Relaxed point defects in GaAlO3 (C2/m)

Each is one defect in a periodic cell, named by the atoms that it adds and removes. Nearby atoms may have rearranged, and its site needn't be the most stable one. Unless it was free, the lattice is the bulk crystal's, which may come from another functional.

Ga in place of one O atom (Al20Ga21O59, charge +4, atomic moments summing to 0.5 μB), loosely relaxed in r2SCAN:
100
Lattice="4.5989 -7.3859 5.5426 4.5989 7.3859 5.5426 -2.8069 0 11.0978" pbc="T T T"
Ga -0.27 -0.001 2.559
O 1.233 -0.001 3.542
Al 0.871 -1.476 4.635
Al 0.87 1.475 4.635
O 2.619 -4.478 5.174
O 2.619 4.477 5.174
O 2.651 -1.505 5.255
O 2.651 1.504 5.255
O 0.648 -0.001 5.942
Al 2.477 -2.964 6.559
Al 2.436 -0.001 6.594
Al 2.477 2.963 6.559
O 4.321 -6.007 6.811
O 4.321 6.006 6.81
O 4.294 -3.047 6.903
O 4.247 -0.001 6.914
O 4.294 3.046 6.903
Ga 5.232 -1.518 7.122
Ga 5.232 1.517 7.122
Ga 5.404 -4.512 7.182
Ga -0.724 -0.001 7.231
Ga 5.404 4.511 7.182
O 2.128 -4.457 7.646
O 2.129 4.457 7.646
O 2.103 -1.511 7.664
O 2.103 1.511 7.664
O 5.742 -4.466 8.975
O 5.787 -1.339 8.97
O -0.202 -0.001 9.007
Ga 7.199 -0.001 8.986
O 5.786 1.337 8.97
O 5.742 4.464 8.975
Ga 2.586 -4.448 9.426
Ga 2.455 -1.523 9.441
Ga 2.454 1.523 9.441
Ga 2.586 4.446 9.426
O 3.592 -6.028 9.601
O 3.592 6.026 9.601
O 3.607 -2.937 9.736
O 3.417 -0.001 9.748
O 3.608 2.936 9.736
Al -0.514 -1.605 9.938
Al -0.514 1.604 9.937
Al 5.418 -3 10.074
Al 5.419 2.999 10.075
Al 5.051 -0.001 10.279
O 1.252 -4.442 10.752
O 1.146 -1.427 10.786
O 7.376 -0.001 10.801
O 1.146 1.425 10.786
O 1.252 4.441 10.752
Ga -2.54 -0.001 10.944
O 5.257 -4.415 11.403
O 5.23 -1.44 11.436
O 5.229 1.439 11.436
O 5.257 4.414 11.403
Al 7.027 -1.542 12.04
Al 7.027 1.541 12.04
Al 1.045 -2.953 12.12
Al 1.044 2.952 12.12
Al 1.17 -0.001 12.156
O 2.899 -5.892 12.369
O 2.865 -2.93 12.412
O 2.939 0 12.431
O 2.865 2.929 12.412
O 2.899 5.891 12.369
Ga 3.911 -4.405 12.694
Ga 3.911 4.404 12.694
Ga 3.912 -1.497 12.818
Ga 3.912 1.497 12.818
O 0.708 -4.438 13.236
O 0.686 -1.453 13.192
O 6.865 0 13.199
O 0.685 1.453 13.192
O 0.707 4.438 13.236
O 4.425 -4.35 14.454
O 4.426 4.348 14.455
O 4.437 -1.431 14.558
O 4.437 1.429 14.558
Ga 1.218 -4.454 15.004
Ga 1.116 -1.482 14.983
Ga 1.116 1.481 14.983
Ga 1.218 4.453 15.004
Ga 6.845 0 15.053
O 2.274 -5.928 15.306
O 2.211 -2.936 15.278
O 2.163 -0.001 15.293
O 2.211 2.935 15.278
O 2.274 5.927 15.306
Al 4.027 -2.921 15.642
Al 4.027 2.92 15.642
Al 3.935 -0.001 15.703
O 5.728 -0.001 16.4
O 3.874 -4.412 16.937
O 3.874 4.411 16.937
O 3.826 -1.487 16.999
O 3.826 1.485 17
Al 5.675 -1.526 17.639
Al 5.675 1.525 17.639
O 5.409 -0.001 18.696

Ga in place of one O atom (Al20Ga21O59, charge -2, atomic moments summing to 0.7 μB), loosely relaxed in r2SCAN:
100
Lattice="4.5989 -7.3859 5.5426 4.5989 7.3859 5.5426 -2.8069 0 11.0978" pbc="T T T"
Ga 0.613 -0.057 1.414
Ga 1.813 0.003 3.231
Al 0.81 1.6 4.648
Al 0.784 -1.607 4.726
O 2.56 -4.443 5.231
O 2.546 4.44 5.223
O 2.598 -1.578 5.422
O 2.649 1.582 5.429
O 0.615 -0.012 5.947
Al 2.453 -2.978 6.617
Al 2.418 0.003 6.612
Al 2.467 2.986 6.612
O 4.181 -5.902 6.744
O 4.125 5.855 6.717
O 4.268 -3.022 6.947
O 4.244 0.006 6.935
O 4.284 3.052 6.97
Ga 5.259 -1.504 7.179
Ga -0.769 -0.01 7.159
Ga 5.257 1.522 7.183
Ga 5.304 -4.536 7.251
Ga 5.341 4.578 7.275
O 2.066 -4.45 7.692
O 2.063 -1.49 7.73
O 2.06 1.499 7.732
O 2.038 4.443 7.697
O -0.299 0 8.894
O 5.738 -4.325 9.014
O 5.715 -1.455 8.967
O 5.716 1.472 8.97
O 5.72 4.36 9.06
Ga 2.506 -4.427 9.466
Ga 2.553 -1.467 9.458
Ga 2.538 1.485 9.47
Ga 2.503 4.438 9.464
O 3.576 -5.884 9.77
O 3.564 -2.957 9.757
O 3.582 0.012 9.753
O 3.555 2.969 9.787
O 3.583 5.901 9.763
Al -0.625 -1.469 10.037
Al -0.636 1.466 10.039
Al 5.371 -2.907 10.099
Al 5.379 0.006 10.069
Al 5.372 2.911 10.112
O 1.152 -4.437 10.747
O 1.178 -1.491 10.661
O 7.149 0.004 10.733
O 1.172 1.496 10.696
O 1.151 4.427 10.75
O -0.761 0.004 11.224
O 5.184 -1.469 11.434
O 5.205 1.476 11.435
O 5.214 -4.404 11.471
O 5.19 4.38 11.507
Al 1.042 -2.993 12.038
Al 1.033 -0.011 12.015
Al 6.952 -1.484 12.09
Al 6.992 1.479 12.086
Al 1.01 2.965 12.062
O 2.876 -3.01 12.339
O 2.875 0.017 12.332
O 2.812 -5.909 12.389
O 2.835 2.96 12.387
O 2.807 5.892 12.383
Ga 3.806 -1.494 12.748
Ga 3.879 -4.458 12.75
Ga 3.857 1.486 12.752
Ga 3.834 4.425 12.766
O 0.945 -1.537 13.044
O 0.802 1.498 13.102
O 0.68 -4.432 13.21
O 6.67 0.002 13.216
O 0.68 4.423 13.215
O 4.26 -4.413 14.527
O 4.32 -1.493 14.506
O 4.329 1.491 14.517
O 4.26 4.403 14.527
Ga 0.952 -1.334 14.928
Ga 1.089 -4.374 15.01
Ga 7.161 0.011 14.987
Ga 0.995 1.337 14.989
Ga 1.086 4.382 15.019
O 2.128 -5.893 15.243
O 2.135 5.894 15.241
O 2.078 -2.867 15.299
O 2.239 -0.007 15.35
O 2.087 2.877 15.302
Al 3.894 -2.939 15.64
Al 3.992 -0.004 15.619
Al 3.902 2.939 15.651
O 5.781 -0.006 16.281
O 3.788 -4.438 16.968
O 3.813 -1.493 16.986
O 3.813 1.487 16.989
O 3.805 4.439 16.968
Al 5.588 -1.494 17.647
Al 5.593 1.481 17.651
O 5.265 -0.006 18.74
Ga 5.689 0 20.526

Al in place of one O atom (Al21Ga20O59, charge +1), loosely relaxed in r2SCAN:
100
Lattice="4.5989 -7.3859 5.5426 4.5989 7.3859 5.5426 -2.8069 0 11.0978" pbc="T T T"
Ga 0.668 0.002 1.643
O 1.075 -0.005 3.419
Al 0.766 -1.511 4.511
Al 0.759 1.482 4.535
O 2.57 -4.458 5.183
O 2.562 -1.485 5.15
O 2.563 1.49 5.202
O 2.608 4.406 5.179
O 0.585 0.023 5.847
Al 2.391 -2.995 6.46
Al 2.388 0.017 6.468
Al 2.395 2.94 6.561
O 4.184 -5.934 6.872
O 4.185 -2.964 6.873
O 4.18 -0.014 6.89
O 4.219 2.952 6.859
O 4.273 5.884 6.855
Ga 5.231 -4.449 7.168
Ga 5.228 -1.491 7.182
Ga -0.715 0.044 7.205
Ga 5.237 1.463 7.166
Ga 5.306 4.4 7.178
O 1.979 -1.484 7.498
O 2.07 4.45 7.65
O 2.065 -4.43 7.655
O 2.074 1.439 7.681
O 5.709 -1.473 8.93
O 5.664 1.435 8.938
O 5.647 -4.425 8.954
O -0.233 0.004 8.99
O 5.7 4.383 8.958
Ga 2.297 -1.543 9.211
Ga 2.498 -4.421 9.435
Ga 2.47 1.427 9.477
Ga 2.468 4.394 9.457
O 3.51 2.906 9.735
O 3.548 -5.882 9.75
O 3.474 -2.87 9.782
O 3.548 5.857 9.755
O 3.447 -0.166 9.934
Al 5.393 -2.962 10.029
Al 5.436 -0.006 10.046
Al -0.642 -1.462 10.105
Al -0.629 1.525 10.059
Al 5.322 2.9 10.09
O 1.178 -4.433 10.758
O 1.294 -1.444 10.788
O 7.204 -0.043 10.766
O 1.112 1.542 10.751
O 1.196 4.427 10.83
O 5.201 -1.551 11.277
O 5.204 -4.398 11.414
O -0.799 0.011 11.421
O 5.183 1.425 11.368
O 5.191 4.387 11.383
Al 3.341 -1.249 11.578
Al 7.117 -1.567 11.99
Al 0.998 -2.932 12.129
Al 6.954 1.493 12.066
Al 1 3.015 12.128
Al 0.925 0.136 12.154
O 2.828 -2.765 12.385
O 2.885 -5.813 12.466
O 2.804 2.923 12.477
O 2.875 5.912 12.463
Ga 3.873 -4.253 12.74
Ga 3.37 1.122 12.652
Ga 3.887 4.37 12.734
O 0.7 -4.385 13.227
O 0.653 -1.41 13.2
O 0.663 4.468 13.248
Ga 4.867 -0.605 13.301
O 6.703 -0.078 13.261
O 0.536 1.568 13.267
O 4.315 -4.365 14.518
O 4.235 1.393 14.504
O 4.393 4.458 14.524
O 4.452 -1.463 14.809
Ga 1.128 -4.402 15.007
Ga 1.119 -1.458 14.969
Ga 1.117 1.507 15.011
Ga 1.154 4.437 14.993
Ga 7.179 -0.012 15.121
O 2.166 -5.88 15.319
O 2.162 -2.919 15.318
O 2.139 0.015 15.332
O 2.186 2.966 15.321
O 2.172 5.921 15.312
Al 4.005 2.925 15.585
Al 3.975 -2.948 15.705
Al 3.942 0.029 15.801
O 5.821 0.056 16.386
O 3.779 -4.393 16.986
O 3.817 1.497 17.02
O 3.841 4.467 16.964
O 3.809 -1.437 17.078
Al 5.641 -1.451 17.702
Al 5.661 1.514 17.679
O 5.317 0.046 18.793
Ga 5.745 0.021 20.558

Al in place of one O atom (Al21Ga20O59, charge +3), loosely relaxed in r2SCAN:
100
Lattice="4.5989 -7.3859 5.5426 4.5989 7.3859 5.5426 -2.8069 0 11.0978" pbc="T T T"
Ga 0.57 0.002 1.712
O 1.128 0.01 3.433
Al 0.771 -1.459 4.541
Al 0.776 1.484 4.542
O 2.556 -4.416 5.23
O 2.606 -1.477 5.208
O 2.608 1.465 5.174
O 2.599 4.424 5.201
O 0.618 -0.004 5.879
Al 2.473 -0.022 6.486
Al 2.463 2.984 6.495
Al 2.404 -2.921 6.585
O 4.266 2.97 6.847
O 4.21 -5.886 6.874
O 4.228 -2.944 6.871
O 4.271 -0.001 6.861
O 4.173 5.919 6.889
Ga -0.782 -0.078 7.102
Ga 5.239 -4.411 7.24
Ga 5.283 -1.48 7.199
Ga 5.267 1.488 7.235
Ga 5.263 4.46 7.168
O 2.16 1.473 7.557
O 2.032 -4.415 7.665
O 2.093 -1.416 7.703
O 2.061 4.398 7.672
O 5.762 4.486 8.933
O 5.723 -4.424 8.985
O 5.718 -1.472 8.971
O -0.248 0.103 8.982
Ga 1.175 1.398 8.976
O 5.777 1.484 8.993
Ga 2.492 -4.41 9.448
Ga 2.541 4.412 9.439
Ga 2.581 -1.4 9.48
O 3.539 -5.899 9.748
O 3.609 2.947 9.736
O 3.541 5.923 9.731
O 3.543 -2.931 9.761
O 3.548 0.105 9.945
Al 5.446 3.04 10.004
Al 5.368 -2.952 10.097
Al -0.623 -1.548 10.084
Al 5.403 -0.032 10.063
Al -1.011 1.468 10.26
O 1.214 -4.395 10.821
O 1.179 -1.393 10.779
O 7.138 0.009 10.805
O 1.414 1.391 10.833
Al 3.27 1.645 10.842
O 1.217 4.299 10.793
O 5.22 -4.45 11.426
O 5.22 -1.531 11.415
O -0.884 0.033 11.437
O 5.108 1.508 11.394
O 5.226 4.455 11.409
Al 1.05 -2.959 12.119
Al 6.958 -1.494 12.11
Al 0.811 -0.052 12.117
Al 7.015 1.526 12.073
Al 1.048 2.912 12.176
O 2.961 2.675 12.361
O 2.834 -5.928 12.481
O 2.868 -2.888 12.482
O 2.879 5.769 12.479
Ga 3.842 -4.41 12.67
Ga 3.932 4.249 12.747
Ga 3.884 -1.369 12.793
Ga 4.251 0.933 13.055
O 0.673 -4.413 13.215
O 0.768 -1.457 13.238
O 6.52 0.069 13.218
O 0.759 1.392 13.211
O 0.74 4.349 13.248
O 4.377 -4.635 14.539
O 4.343 4.393 14.531
O 4.392 -1.557 14.597
O 4.474 1.449 14.727
Ga 1.021 -4.399 14.986
Ga 1.183 -1.509 15.043
Ga 7.077 0.015 15.002
Ga 1.176 1.433 15.019
Ga 1.162 4.392 15.036
O 1.959 -5.934 15.29
O 2.209 -3.027 15.306
O 2.242 -0.037 15.292
O 2.217 2.916 15.285
O 2.175 5.916 15.303
Al 4.017 -2.973 15.699
Al 4.011 2.937 15.709
Al 4.025 -0.065 15.774
O 5.827 -0.068 16.391
O 3.807 -4.52 17.005
O 3.848 -1.559 17.03
O 3.83 4.474 16.991
O 3.831 1.454 17.053
Al 5.661 -1.542 17.69
Al 5.611 1.452 17.698
O 5.284 -0.068 18.771
Ga 5.595 -0.079 20.548

Al in place of one O atom (Al21Ga20O59, charge +5), loosely relaxed in r2SCAN:
100
Lattice="4.5989 -7.3859 5.5426 4.5989 7.3859 5.5426 -2.8069 0 11.0978" pbc="T T T"
Ga -0.312 -0.001 2.58
O 1.22 -0.001 3.521
Al 0.867 -1.472 4.614
Al 0.866 1.47 4.615
O 2.623 -4.501 5.148
O 2.623 4.499 5.148
O 2.648 -1.509 5.242
O 2.648 1.508 5.242
O 0.645 -0.001 5.93
Al 2.464 -2.965 6.543
Al 2.465 2.963 6.543
Al 2.425 -0.001 6.582
O 4.335 -6.085 6.739
O 4.335 6.084 6.739
O 4.275 -3.079 6.876
O 4.233 0 6.893
O 4.276 3.079 6.876
Ga 5.188 -1.539 7.089
Ga 5.188 1.538 7.089
Ga 5.383 -4.547 7.153
Ga -0.695 -0.001 7.248
Ga 5.383 4.546 7.152
O 2.122 -4.46 7.636
O 2.122 4.459 7.636
O 2.085 -1.515 7.654
O 2.086 1.514 7.655
O 5.715 -4.483 8.945
O 5.719 -1.352 8.945
Ga 7.051 0 8.875
O 5.719 1.352 8.945
O 5.715 4.482 8.944
O -0.192 -0.001 9.048
Ga 2.576 -4.454 9.422
Ga 2.445 -1.531 9.432
Ga 2.445 1.53 9.432
Ga 2.576 4.453 9.423
O 3.561 -6.045 9.576
O 3.561 6.044 9.576
O 3.593 -2.944 9.73
O 3.384 -0.001 9.744
O 3.593 2.942 9.73
Al -0.473 -1.638 9.912
Al -0.473 1.637 9.912
Al 5.412 -3.007 10.04
Al 5.412 3.006 10.039
Al 4.999 -0.001 10.309
O 7.336 0 10.716
O 1.266 -4.443 10.778
O 1.142 -1.41 10.8
O 1.142 1.409 10.8
O 1.266 4.442 10.778
O 5.261 -4.409 11.377
O 5.223 -1.447 11.429
O 5.223 1.445 11.429
O 5.261 4.408 11.377
Al 6.997 -1.556 12.031
Al 6.997 1.555 12.03
Al 1.06 -2.961 12.149
Al 1.059 2.96 12.15
Al 1.263 -0.001 12.182
O 2.925 -5.891 12.413
O 2.881 -2.918 12.427
O 3.009 0 12.442
O 2.881 2.917 12.427
O 2.925 5.89 12.413
Ga 3.93 -4.395 12.677
Ga 3.93 4.393 12.677
Ga 3.949 -1.51 12.852
Ga 3.949 1.509 12.852
O 0.714 -1.441 13.197
O 6.842 0 13.157
O 0.713 1.44 13.197
O 0.754 -4.457 13.275
O 0.753 4.456 13.276
O 4.438 -4.326 14.449
O 4.439 4.325 14.449
O 4.49 -1.417 14.589
O 4.49 1.415 14.59
Ga 1.279 -4.496 15.034
Ga 1.13 -1.49 14.992
Ga 6.767 0 15.019
Ga 1.13 1.488 14.991
Ga 1.279 4.495 15.035
O 2.236 -2.946 15.291
O 2.181 -0.001 15.294
O 2.236 2.945 15.29
O 2.334 -6.005 15.448
O 2.334 6.004 15.448
Al 4.05 -2.911 15.67
Al 3.942 -0.001 15.745
Al 4.049 2.909 15.67
O 5.745 -0.001 16.446
O 3.896 -4.41 16.952
O 3.834 -1.484 17.03
O 3.834 1.482 17.029
O 3.896 4.408 16.952
Al 5.705 -1.52 17.666
Al 5.705 1.519 17.666
O 5.465 -0.001 18.758
Al 6.331 -0.001 21.96

Al in place of one O atom (Al21Ga20O59, charge -1), loosely relaxed in r2SCAN:
100
Lattice="4.5989 -7.3859 5.5426 4.5989 7.3859 5.5426 -2.8069 0 11.0978" pbc="T T T"
Ga 0.253 0.002 1.539
O 1.197 0.002 3.206
Al 0.825 -1.525 4.528
Al 0.827 1.525 4.525
O 2.632 -1.467 5.145
O 2.634 1.47 5.148
O 2.605 -4.402 5.161
O 2.605 4.406 5.163
O 0.654 0.002 5.787
Al 2.488 0 6.435
Al 2.487 -2.945 6.478
Al 2.493 2.951 6.483
O 4.207 -5.758 6.807
O 4.3 -2.94 6.845
O 4.308 2.955 6.846
O 4.212 5.76 6.81
O 4.248 0.004 6.94
Ga 5.404 -4.396 7.186
Ga 5.337 -1.457 7.152
Ga -0.623 0 7.204
Ga 5.338 1.467 7.151
Ga 5.432 4.412 7.192
O 2.108 -4.381 7.642
O 2.093 -1.453 7.583
O 2.093 1.457 7.581
O 2.106 4.384 7.645
O 5.636 -4.374 8.988
O 5.635 -1.434 8.972
O -0.222 0.001 9.021
O 5.634 1.431 8.971
O 5.619 4.369 8.998
Ga 2.467 -1.549 9.34
Ga 2.464 1.546 9.339
Ga 2.549 -4.452 9.419
Ga 2.551 4.451 9.422
O 3.613 -5.926 9.711
O 3.61 5.928 9.716
O 3.537 -2.948 9.772
O 3.532 2.944 9.776
O 3.354 -0.001 9.98
Al 5.363 -2.916 10.092
Al -0.592 -1.485 10.125
Al 5.373 -0.001 10.141
Al -0.594 1.482 10.132
Al 5.36 2.913 10.093
O 7.233 -0.001 10.729
O 1.238 -4.463 10.755
O 1.229 -1.46 10.777
O 1.231 1.455 10.78
O 1.235 4.46 10.757
O 5.254 -4.441 11.411
O 5.25 -1.495 11.42
O 5.255 1.496 11.416
O 5.253 4.443 11.414
O -0.932 0.002 11.546
Al 2.213 0 11.643
Al 1.019 -3.041 12.101
Al 6.99 -1.539 12.061
Al 6.989 1.541 12.059
Al 1.027 3.035 12.109
O 2.906 -5.945 12.432
O 2.906 5.944 12.432
O 2.797 -3.118 12.497
O 2.805 3.114 12.495
Ga 3.954 -4.465 12.755
Ga 3.704 -1.451 12.761
Ga 3.712 1.446 12.759
Ga 3.954 4.464 12.753
O 0.644 -4.516 13.223
Al -0.037 -0.014 13.168
O 6.862 0.001 13.168
O 0.649 4.51 13.226
O 0.197 -1.855 13.272
O 0.26 1.816 13.282
O 4.436 -4.465 14.524
O 4.444 -1.485 14.506
O 4.453 1.487 14.505
O 4.444 4.465 14.517
Ga 1.238 -1.359 14.867
Ga 1.24 1.369 14.891
Ga 1.165 -4.385 14.975
Ga 7.137 0.001 14.982
Ga 1.169 4.39 14.981
O 2.211 -2.9 15.243
O 2.216 2.906 15.242
O 2.198 -5.892 15.284
O 2.2 5.898 15.282
O 2.341 0.006 15.536
Al 4.033 -2.928 15.601
Al 4.108 0.002 15.627
Al 4.036 2.928 15.595
O 5.859 -0.002 16.318
O 3.834 -4.371 16.884
O 3.833 4.363 16.864
O 3.894 -1.482 16.983
O 3.897 1.481 16.982
Al 5.678 -1.467 17.653
Al 5.678 1.463 17.652
O 5.309 -0.001 18.752
Ga 5.755 0.002 20.517

Al in place of one O atom (Al21Ga20O59, charge -3), loosely relaxed in r2SCAN:
100
Lattice="4.5989 -7.3859 5.5426 4.5989 7.3859 5.5426 -2.8069 0 11.0978" pbc="T T T"
Ga 0.363 0 1.572
O 1.124 -0.002 3.293
Al 0.818 -1.517 4.547
Al 0.82 1.51 4.545
O 2.628 -4.399 5.181
O 2.597 -1.491 5.228
O 2.602 1.486 5.221
O 2.634 4.395 5.179
O 0.634 0 5.836
Al 2.501 -2.95 6.503
Al 2.465 -0.002 6.477
Al 2.511 2.949 6.502
O 4.238 -5.775 6.85
O 4.327 -2.979 6.881
O 4.337 2.989 6.881
O 4.245 5.773 6.851
O 4.234 0.002 6.974
Ga 5.49 -4.445 7.232
Ga 5.329 -1.47 7.153
Ga -0.664 -0.001 7.205
Ga 5.33 1.476 7.151
Ga 5.523 4.458 7.238
O 2.101 -1.463 7.618
O 2.103 1.464 7.613
O 2.125 -4.388 7.658
O 2.125 4.385 7.658
O 5.63 -4.371 9.043
O 5.65 -1.432 8.973
O -0.269 -0.002 9.004
O 5.648 1.426 8.973
O 5.619 4.361 9.054
Ga 2.543 -4.445 9.438
Ga 2.517 -1.551 9.36
Ga 2.511 1.545 9.358
Ga 2.542 4.44 9.439
O 3.594 -5.92 9.75
O 3.566 -2.959 9.786
O 3.56 2.952 9.784
O 3.592 5.915 9.754
O 3.365 -0.002 10.013
Al 5.384 -2.912 10.121
Al -0.604 -1.514 10.09
Al -0.606 1.503 10.1
Al 5.377 2.903 10.123
Al 5.402 -0.003 10.162
O 1.199 -1.567 10.664
O 7.262 -0.002 10.743
O 1.201 1.557 10.67
O 1.234 -4.462 10.761
O 1.23 4.455 10.761
O 5.252 -4.427 11.442
O 5.304 -1.502 11.403
O 5.298 1.493 11.406
O 5.25 4.423 11.446
O -0.948 0.004 11.485
Al 2.118 -0.005 11.679
Al 1.004 -3.007 12.068
Al 7.031 -1.538 12.075
Al 7.023 1.533 12.076
Al 1.01 2.998 12.079
O 2.893 -5.925 12.434
O 2.892 5.923 12.433
O 2.778 -3.047 12.476
O 2.783 3.045 12.469
Ga 3.912 -4.412 12.729
Ga 3.911 4.411 12.726
Ga 3.731 -1.357 12.792
Ga 3.719 1.349 12.8
Al 0.185 -0.021 13.035
O 0.653 -4.49 13.228
O 0.059 -1.895 13.204
O 6.844 -0.003 13.18
O 0.124 1.863 13.24
O 0.656 4.485 13.229
O 4.357 -4.42 14.494
O 4.479 -1.489 14.539
O 4.489 1.484 14.538
O 4.365 4.414 14.483
Ga 1.155 -1.242 14.918
Ga 1.153 1.247 14.911
Ga 1.174 -4.332 14.978
Ga 7.143 -0.002 14.983
Ga 1.181 4.33 14.979
O 2.164 -2.815 15.237
O 2.17 2.812 15.226
O 2.179 -5.865 15.274
O 2.182 5.867 15.27
Al 3.997 -2.91 15.598
O 2.421 0.009 15.619
Al 4.149 -0.001 15.641
Al 3.999 2.903 15.592
O 5.875 -0.003 16.341
O 3.802 -4.339 16.839
O 3.796 4.323 16.812
O 3.912 -1.501 17.02
O 3.917 1.497 17.021
Al 5.672 -1.485 17.67
Al 5.673 1.48 17.67
O 5.33 -0.002 18.766
Ga 5.778 0 20.532

Al in place of one O atom (Al21Ga20O59, charge +2, atomic moments summing to 0.8 μB), loosely relaxed in r2SCAN:
100
Lattice="4.5989 -7.3859 5.5426 4.5989 7.3859 5.5426 -2.8069 0 11.0978" pbc="T T T"
Ga 0.557 -0.023 1.695
O 1.095 -0.026 3.423
Al 0.758 -1.507 4.532
Al 0.765 1.446 4.53
O 2.59 -1.474 5.137
O 2.584 -4.424 5.2
O 2.609 1.459 5.174
O 2.56 4.405 5.235
O 0.596 -0.003 5.866
Al 2.442 -3.005 6.492
Al 2.466 -0.002 6.457
Al 2.421 2.923 6.564
O 4.264 -2.979 6.833
O 4.273 -0.01 6.849
O 4.243 2.931 6.845
O 4.195 -5.915 6.883
O 4.194 5.868 6.878
Ga -0.816 0.071 7.091
Ga 5.272 -4.458 7.173
Ga 5.26 -1.499 7.243
Ga 5.287 1.468 7.203
Ga 5.239 4.405 7.22
O 2.138 -1.518 7.484
O 2.109 1.435 7.628
O 2.065 -4.415 7.669
O 2.041 4.392 7.673
O 5.767 -4.489 8.936
O 5.789 -1.499 8.997
Ga 1.294 -1.016 8.964
O -0.435 -0.034 8.982
O 5.739 1.457 8.972
O 5.691 4.394 8.975
Ga 2.528 -4.404 9.434
Ga 2.515 1.292 9.441
Ga 2.503 4.356 9.456
O 3.536 -5.916 9.739
O 3.628 -2.967 9.745
O 3.511 2.843 9.745
O 3.526 5.868 9.753
Al 5.454 -3.047 10.019
O 3.634 -0.096 9.998
Al 5.441 0.022 10.089
Al -0.654 1.55 10.093
Al 5.337 2.926 10.099
Al -0.967 -1.474 10.206
O 1.221 -4.302 10.799
Al 3.264 -1.644 10.803
O 7.157 -0.018 10.807
O 1.15 1.411 10.813
O 1.215 4.388 10.823
O 1.419 -1.406 10.926
O 5.234 -4.462 11.401
O 5.112 -1.519 11.434
O -0.888 -0.053 11.442
O 5.238 1.51 11.434
O 5.198 4.418 11.405
Al 6.981 -1.521 12.114
Al 0.805 0.036 12.124
Al 6.98 1.479 12.125
Al 1.072 2.943 12.116
Al 1.031 -2.891 12.167
O 2.983 -2.674 12.385
O 2.873 -5.756 12.46
O 2.896 2.879 12.496
O 2.837 5.903 12.464
Ga 3.959 -4.27 12.75
Ga 3.882 4.408 12.723
Ga 3.909 1.339 12.794
Ga 4.001 -1.031 13.066
O 0.741 -4.334 13.242
O 0.745 -1.397 13.248
O 6.61 -0.038 13.222
O 0.765 1.448 13.243
O 0.684 4.399 13.22
O 4.336 -4.391 14.537
O 4.424 4.67 14.547
O 4.407 1.556 14.596
O 4.479 -1.448 14.719
Ga 1.137 -4.37 15.034
Ga 1.176 -1.426 15.037
Ga 7.091 -0.025 15.003
Ga 1.198 1.506 15.034
Ga 1.029 4.398 14.994
O 2.139 -5.88 15.331
O 2.223 -2.908 15.283
O 2.261 0.035 15.294
O 2.22 3.022 15.301
O 1.967 5.92 15.314
Al 4.018 -2.938 15.721
Al 4.033 2.998 15.68
Al 4.047 0.068 15.772
O 5.835 0.061 16.392
O 3.828 -4.463 16.996
O 3.855 1.556 17.029
O 3.81 4.521 16.998
O 3.837 -1.456 17.062
Al 5.622 -1.466 17.701
Al 5.66 1.551 17.689
O 5.311 0.065 18.776
Ga 5.624 0.074 20.558

Al in place of one O atom (Al21Ga20O59, charge +4, atomic moments summing to 0.4 μB), loosely relaxed in r2SCAN:
100
Lattice="4.5989 -7.3859 5.5426 4.5989 7.3859 5.5426 -2.8069 0 11.0978" pbc="T T T"
Ga -0.268 -0.001 2.569
O 1.239 -0.001 3.541
Al 0.876 -1.474 4.634
Al 0.876 1.473 4.634
O 2.619 -4.487 5.165
O 2.619 4.486 5.166
O 2.657 -1.51 5.252
O 2.657 1.509 5.252
O 0.655 -0.001 5.938
Al 2.48 -2.968 6.552
Al 2.44 -0.001 6.592
Al 2.48 2.967 6.552
O 4.339 -6.058 6.765
O 4.34 6.057 6.765
O 4.294 -3.067 6.898
O 4.251 -0.001 6.907
O 4.295 3.066 6.897
Ga 5.222 -1.531 7.108
Ga 5.222 1.53 7.108
Ga 5.4 -4.542 7.172
Ga -0.712 -0.001 7.235
Ga 5.4 4.541 7.172
O 2.135 -4.463 7.643
O 2.136 4.462 7.643
O 2.108 -1.517 7.656
O 2.109 1.516 7.656
Ga 7.157 -0.001 8.947
O 5.729 -4.476 8.968
O 5.769 -1.34 8.962
O -0.176 -0.001 9.001
O 5.768 1.338 8.962
O 5.729 4.475 8.967
Ga 2.591 -4.449 9.427
Ga 2.438 -1.53 9.437
Ga 2.438 1.529 9.437
Ga 2.592 4.448 9.427
O 3.589 -6.036 9.586
O 3.589 6.035 9.586
O 3.606 -2.936 9.731
O 3.395 0 9.734
O 3.606 2.935 9.731
Al -0.521 -1.568 9.976
Al -0.521 1.566 9.976
Al 5.416 -3.004 10.065
Al 5.416 3.003 10.065
Al 5.02 -0.001 10.273
O 1.256 -4.445 10.752
O 1.158 -1.44 10.796
O 7.404 -0.001 10.77
O 1.157 1.438 10.796
O 1.256 4.443 10.752
Al -2.701 -0.001 10.932
O 5.26 -4.413 11.401
O 5.228 -1.431 11.431
O 5.228 1.43 11.431
O 5.26 4.412 11.401
Al 7.018 -1.542 12.034
Al 7.018 1.541 12.034
Al 1.055 -2.957 12.128
Al 1.054 2.956 12.128
Al 1.143 -0.001 12.155
O 2.909 -5.895 12.368
O 2.876 -2.938 12.418
O 2.929 0 12.43
O 2.876 2.937 12.418
O 2.909 5.894 12.368
Ga 3.923 -4.412 12.707
Ga 3.922 4.411 12.707
Ga 3.905 -1.494 12.818
Ga 3.905 1.493 12.818
O 0.73 -4.452 13.247
O 0.693 -1.463 13.201
O 6.861 0 13.179
O 0.693 1.463 13.201
O 0.73 4.451 13.247
O 4.408 -4.379 14.474
O 4.409 4.377 14.474
O 4.442 -1.434 14.559
O 4.442 1.432 14.559
Ga 1.247 -4.489 15.013
Ga 1.127 -1.491 14.985
Ga 6.826 0 15.034
Ga 1.127 1.49 14.985
Ga 1.247 4.488 15.013
O 2.216 -2.952 15.287
O 2.166 -0.001 15.296
O 2.216 2.951 15.286
O 2.263 -5.991 15.382
O 2.262 5.99 15.382
Al 4.032 -2.934 15.647
Al 4.032 2.932 15.647
Al 3.935 -0.001 15.707
O 5.731 -0.001 16.4
O 3.883 -4.409 16.951
O 3.829 -1.488 17.003
O 3.829 1.486 17.003
O 3.883 4.408 16.95
Al 5.686 -1.524 17.638
Al 5.686 1.523 17.638
O 5.426 -0.001 18.701
